Relaxed structures: P63/mmc PdTe(10-10) on Pm-3n V3Si(110)

4 cells of PdTe(10-10) on 3 of V3Si(110), with [1-210] along [1-11]; the film is strained by +0.3% and −2.9% in the plane and +2.2% along its normal. The learned potential PET-MAD placed the film on the substrate, for up to three pairs of terminations. DFT then relaxed up to 6 Å on each side of the interface, with the rest of the substrate held and the rest of the film rigid, and the same atoms of each slab alone.

The interface (32 Pd, 24 Si, 32 Te and 72 V atoms), relaxed in r2SCAN+rVV10:
160
Lattice="4.6735 6.6093 0 -9.3469 6.6093 0 0 0 40.32" pbc="T T F"
Si -2.334 3.369 6.77
Si 2.34 3.369 6.77
Si -4.672 6.536 6.767
Si 0.002 6.536 6.767
Si -2.334 9.979 6.77
Si -4.672 13.146 6.767
V -4.671 4.045 7.316
V 0.002 4.045 7.316
V -7.009 5.863 7.321
V -2.336 5.863 7.321
V 2.338 5.863 7.321
V -4.671 10.654 7.316
V -1.167 1.648 8.225
V -8.179 8.259 8.226
V -5.84 8.257 8.225
V -3.505 8.259 8.226
V -1.166 8.257 8.225
V 1.168 8.259 8.226
V -2.338 4.215 9.068
V 2.336 4.215 9.068
V -4.674 5.692 9.065
V -0.001 5.692 9.065
V -2.338 10.825 9.068
V -4.674 12.301 9.065
Si -0.001 3.287 9.842
Si -7.012 6.622 9.842
Si -2.339 6.622 9.842
Si 2.335 6.622 9.842
Si -4.675 9.896 9.842
Si -0.001 9.896 9.842
V -0.001 0.827 10.663
V -2.336 2.474 10.663
V -4.674 7.436 10.663
V -0.001 7.436 10.663
V -7.01 9.083 10.663
V -2.336 9.084 10.663
V -5.84 4.957 11.495
V -3.505 4.955 11.494
V -1.166 4.957 11.495
V 1.169 4.955 11.494
V -5.84 11.566 11.495
V -3.505 11.564 11.494
V 0 2.478 12.31
V -7.01 7.435 12.31
V -2.337 7.435 12.31
V 2.337 7.435 12.31
V -4.673 9.088 12.31
V 0 9.088 12.31
Si 0 0 13.136
Si -2.337 3.305 13.136
Si 2.337 3.305 13.136
Si -4.673 6.609 13.136
Si 0 6.609 13.136
Si -2.337 9.914 13.136
V -0.016 4.118 13.924
V -7.006 5.788 13.945
V -2.327 5.784 13.938
V 2.339 5.786 13.944
V -4.669 10.734 13.928
V -4.668 4.128 13.953
V -1.167 1.649 14.769
V 1.164 1.651 14.783
V -5.833 8.271 14.784
V -3.502 8.266 14.783
V -1.165 8.272 14.773
V 1.165 8.263 14.779
V -2.356 4.134 15.605
V 2.344 4.167 15.622
V -4.681 5.778 15.638
V 0.021 5.79 15.6
V -2.328 10.757 15.627
V -4.671 12.402 15.629
Si -4.678 3.314 16.429
Si 0.01 3.291 16.382
Si -7.008 6.626 16.402
Si -2.351 6.607 16.376
Si 2.347 6.654 16.404
Si -4.661 9.929 16.391
V -4.666 7.509 17.249
V -0.043 7.485 17.232
V -6.998 9.066 17.246
V 0.021 0.898 17.276
V -2.336 2.438 17.314
V -2.329 9.03 17.252
V -1.164 4.944 17.881
V 1.134 5.013 17.945
V -5.81 4.997 18.001
V 3.5 4.992 17.955
V -3.48 11.572 18.002
V -3.478 4.952 18.085
V -2.24 7.282 18.837
V -6.999 7.411 18.832
V -0.201 2.697 18.907
V 2.22 7.44 18.874
V 0.201 9.174 18.907
V -4.713 9.292 18.862
Pd -0.094 6.504 19.783
Te 4.65 6.604 19.849
Te -2.271 9.877 19.834
Te 2.285 3.408 19.858
Te -4.626 6.749 19.865
Te -1.736 4.452 20.459
Pd -4.462 4.292 20.931
Pd -6.97 5.751 20.962
Pd 2.292 5.8 21.018
Pd -1.403 1.885 21.267
Te 0.696 8.23 21.571
Pd -8.082 8.302 21.565
Pd -3.772 8.615 21.602
Pd -6.041 10.169 22.485
Te -5.928 7.575 22.866
Te -3.63 11.061 22.89
Te 1.551 5.13 23.533
Te -0.33 1.5 23.771
Te -4.597 4.469 23.755
Te -2.346 7.777 23.854
Pd -7.155 8.781 24.966
Pd -4.859 12.135 25.009
Pd -0.165 3.81 25.127
Pd -2.462 5.405 25.11
Pd -0.103 8.731 25.09
Pd -2.426 10.355 25.124
Pd -4.786 7.029 25.173
Pd 2.173 7.123 25.151
Te -2.499 2.978 26.302
Te -7.173 6.282 26.302
Te -0.162 6.282 26.302
Te -4.836 9.587 26.302
Te 1.006 2.977 27.503
Te -3.667 6.281 27.503
Te 3.343 6.281 27.503
Te -1.331 9.586 27.503
Pd -1.33 2.148 28.744
Pd -3.68 3.812 28.743
Pd -6.003 5.453 28.744
Pd 1.007 5.453 28.744
Pd -8.353 7.117 28.743
Pd -1.343 7.117 28.743
Pd -3.667 8.757 28.744
Pd -6.017 10.422 28.743
Te -1.337 4.633 29.937
Te -6.011 7.937 29.937
Te 0.999 7.938 29.937
Te -3.674 11.242 29.937
Te -0.17 1.328 31.288
Te -4.844 4.633 31.288
Te 2.166 4.633 31.288
Te -2.507 7.937 31.288
Pd -0.192 3.822 32.366
Pd -2.486 5.444 32.361
Pd -4.866 7.127 32.366
Pd 2.145 7.127 32.366
Pd -7.159 8.749 32.361
Pd -0.149 8.749 32.361
Pd -2.529 10.431 32.366
Pd -4.822 12.053 32.361
Te -2.506 2.981 33.613
Te -7.18 6.285 33.613
Te -0.17 6.285 33.613
Te -4.843 9.59 33.613

The strained slab of P63/mmc PdTe(10-10) alone (32 Pd and 32 Te atoms), relaxed in r2SCAN+rVV10:
64
Lattice="4.6735 6.6093 0 -9.3469 6.6093 0 0 0 26.88" pbc="T T F"
Te 1.022 3.038 6.78
Te -3.652 6.343 6.779
Te 3.358 6.343 6.781
Te -1.315 9.648 6.779
Pd -1.306 2.206 8.01
Pd -3.661 3.871 8.008
Pd -5.98 5.511 8.009
Pd 1.031 5.511 8.01
Pd -8.335 7.175 8.01
Pd -1.324 7.175 8.008
Pd -3.643 8.815 8.008
Pd -5.998 10.48 8.009
Te -1.315 4.691 9.076
Te -5.988 7.995 9.076
Te 1.022 7.996 9.076
Te -3.651 11.3 9.076
Te -0.145 1.387 10.433
Te -4.818 4.691 10.433
Te 2.192 4.691 10.433
Te -2.482 7.996 10.433
Pd -0.147 3.867 11.596
Pd -2.481 5.516 11.597
Pd -4.82 7.172 11.596
Pd 2.189 7.172 11.595
Pd -7.154 8.821 11.597
Pd -0.145 8.822 11.598
Pd -2.485 10.477 11.594
Pd -4.819 12.127 11.599
Te -2.482 3.039 12.842
Te -7.155 6.344 12.842
Te -0.145 6.344 12.842
Te -4.818 9.649 12.842
Te 1.023 3.038 14.042
Te -3.65 6.343 14.042
Te 3.36 6.343 14.042
Te -1.313 9.648 14.042
Pd -1.312 2.21 15.283
Pd -3.663 3.874 15.282
Pd -5.986 5.514 15.283
Pd 1.024 5.514 15.283
Pd -8.336 7.178 15.282
Pd -1.326 7.178 15.282
Pd -3.649 8.819 15.283
Pd -5.999 10.483 15.282
Te -1.32 4.694 16.476
Te -5.993 7.999 16.476
Te 1.017 7.999 16.476
Te -3.657 11.304 16.476
Te -0.153 1.39 17.827
Te -4.826 4.694 17.827
Te 2.184 4.694 17.827
Te -2.49 7.999 17.827
Pd -0.175 3.884 18.906
Pd -2.468 5.506 18.9
Pd -4.848 7.188 18.906
Pd 2.162 7.188 18.906
Pd -7.142 8.81 18.9
Pd -0.132 8.81 18.9
Pd -2.512 10.493 18.906
Pd -4.805 12.115 18.9
Te -2.489 3.042 20.153
Te -7.162 6.347 20.153
Te -0.152 6.347 20.153
Te -4.826 9.652 20.153

The interface (32 Pd, 24 Si, 32 Te and 72 V atoms), relaxed in r2SCAN+rVV10:
160
Lattice="4.6735 6.6093 0 -9.3469 6.6093 0 0 0 40.32" pbc="T T F"
Si -4.672 6.562 6.615
Si 0.002 6.562 6.615
Si -4.672 13.172 6.615
V -4.67 4.077 7.325
V 0.003 4.077 7.325
V -7.008 5.958 7.31
V -2.335 5.958 7.31
V 2.338 5.958 7.31
V -4.67 10.686 7.325
V -1.152 1.623 8.184
V -8.199 8.228 8.191
V -5.825 8.232 8.184
V -3.525 8.228 8.191
V -1.152 8.232 8.184
V 1.148 8.228 8.191
V -2.338 4.191 8.809
V 2.335 4.191 8.809
V -2.338 10.801 8.809
V -4.674 5.684 8.934
V 0 5.684 8.934
V -4.674 12.293 8.934
Si -0.002 3.301 9.77
Si -7.011 6.604 9.78
Si -2.337 6.604 9.78
Si 2.336 6.604 9.78
Si -4.676 9.911 9.77
Si -0.002 9.911 9.77
V -2.337 2.509 10.536
V -7.011 9.119 10.536
V -2.337 9.119 10.536
V -0.001 0.833 10.566
V -4.674 7.442 10.566
V -0.001 7.442 10.566
V -5.837 4.958 11.402
V -3.507 4.956 11.4
V -1.164 4.958 11.402
V 1.167 4.956 11.4
V -5.837 11.567 11.402
V -3.506 11.566 11.4
V 0 2.478 12.208
V -7.01 7.435 12.208
V -2.337 7.435 12.208
V 2.337 7.435 12.208
V -4.673 9.088 12.208
V 0 9.088 12.208
Si 0 0 13.034
Si -2.337 3.305 13.034
Si 2.337 3.305 13.034
Si -4.673 6.609 13.034
Si 0 6.609 13.034
Si -2.337 9.914 13.034
V -4.673 4.131 13.86
V 0 4.131 13.86
V -7.01 5.783 13.86
V -2.337 5.783 13.86
V 2.337 5.783 13.86
V -4.673 10.74 13.86
V -1.157 1.649 14.686
V -8.166 8.246 14.7
V -1.181 8.248 14.678
V -5.837 8.27 14.718
V -3.527 8.269 14.712
V 1.166 8.254 14.675
V 2.347 4.143 15.541
V -2.325 4.154 15.509
V -4.673 5.795 15.539
V 0.001 5.771 15.523
V -2.356 10.767 15.524
V -4.684 12.385 15.549
Si 0.017 3.292 16.301
Si -7.026 6.638 16.341
Si -2.339 6.622 16.334
Si 2.326 6.602 16.308
Si 0.008 9.898 16.263
Si -4.681 9.911 16.368
V -2.33 2.423 17.123
V -0.003 7.51 17.103
V -2.335 9.044 17.141
V -0.021 0.878 17.17
V -7.02 9.016 17.23
V -4.676 7.502 17.25
V -5.814 4.971 17.771
V -3.466 4.905 17.867
V -1.181 4.919 17.884
V 3.454 4.939 17.939
V -3.541 11.592 17.949
V 1.148 4.931 17.95
V 2.275 7.372 18.748
V 0.017 2.65 18.8
V 0.088 9.314 18.778
V -7.041 7.337 18.905
V -2.456 7.42 18.858
V -4.581 9.284 18.938
Si -2.163 10.019 19.341
Si -2.315 3.201 19.506
Te -0.11 6.695 19.641
Si -6.966 9.833 19.552
Te -0.14 0.13 19.805
Te -4.737 6.285 19.837
Pd 2.132 5.297 20.651
Pd -0.77 4.378 20.835
Pd -3.238 11.568 20.87
Pd 1.236 8.327 21.192
Pd -5.751 8.454 21.249
Pd 0.962 2.379 21.334
Pd -0.772 10.3 21.349
Te -3.056 8.701 21.367
Pd -2.692 6.124 21.789
Te -5.472 10.825 22.522
Te -2.657 3.654 22.744
Te -7.305 6.876 22.812
Te -0.261 6.782 22.959
Te 0.804 3.512 23.918
Te 3.126 6.968 23.95
Te -1.446 10.301 24.058
Te -3.836 6.956 24.159
Pd -6.164 11.046 25.144
Pd -1.493 2.815 25.206
Pd 0.886 6.054 25.245
Pd -8.529 7.733 25.183
Pd -1.448 7.781 25.227
Pd -3.806 9.471 25.248
Pd -3.805 4.45 25.303
Pd -6.171 6.113 25.265
Te -1.475 5.285 26.464
Te -6.149 8.59 26.464
Te 0.861 8.59 26.464
Te -3.812 11.894 26.464
Te -0.307 1.979 27.664
Te -4.98 5.284 27.664
Te 2.03 5.284 27.664
Te -2.644 8.588 27.664
Pd -0.306 4.455 28.905
Pd -2.656 6.12 28.904
Pd -4.98 7.76 28.905
Pd 2.031 7.76 28.905
Pd -7.33 9.424 28.904
Pd -0.319 9.424 28.904
Pd -2.643 11.064 28.905
Pd -4.993 12.729 28.904
Te -2.65 3.635 30.098
Te -7.324 6.94 30.098
Te -0.314 6.94 30.098
Te -4.987 10.245 30.098
Te 0.854 3.635 31.449
Te -3.82 6.94 31.449
Te 3.19 6.94 31.449
Te -1.483 10.245 31.449
Pd -1.505 2.825 32.528
Pd -3.799 4.447 32.522
Pd -6.179 6.129 32.528
Pd 0.832 6.129 32.528
Pd -8.472 7.751 32.522
Pd -1.462 7.751 32.522
Pd -3.842 9.434 32.528
Pd -6.135 11.056 32.522
Te -1.483 5.288 33.775
Te -6.156 8.593 33.775
Te 0.854 8.593 33.775
Te -3.819 11.897 33.775
